Relaxed surfaces of La2MgO4 (Pbam)

Miller indices refer to the conventional cell with roughly a = 5.8 Å, b = 9.9 Å, c = 3.5 Å. A slab's termination, or an adsorbate's site, needn't be the most stable one. Unless it was free, the lattice is the bulk crystal's, which may come from another functional.

A (100) slab (8 La, 4 Mg and 16 O atoms), relaxed in r2SCAN with the first 11 atoms held:
28
Lattice="3.5467 0 0 0 9.5761 0 0 0 27.8238" pbc="T T F"
La 0 7.875 12.099
O 1.773 2.916 12.265
O 0 5.269 13.022
O 0 0.481 13.072
O 1.773 7.704 13.829
La 0 3.087 13.995
Mg 1.773 0 14.549
La 0 6.489 15.104
O 1.773 1.872 15.27
O 0 9.096 16.026
O 0 4.308 16.077
O 1.773 7.339 8.068
La 0 6.31 9.029
Mg 1.773 9.061 9.064
O 1.773 1.414 9.315
O 0 8.801 9.956
O 0 4.362 10.294
La 0 1.928 10.609
O 1.773 6.684 10.917
Mg 1.773 4.788 11.528
La 0 1.662 16.865
O 1.773 6.779 17.048
Mg 1.773 4.808 17.478
La 0 7.948 18.114
O 1.773 2.986 18.418
O 0 0.455 18.821
O 0 5.182 18.93
La 0 3.278 19.811
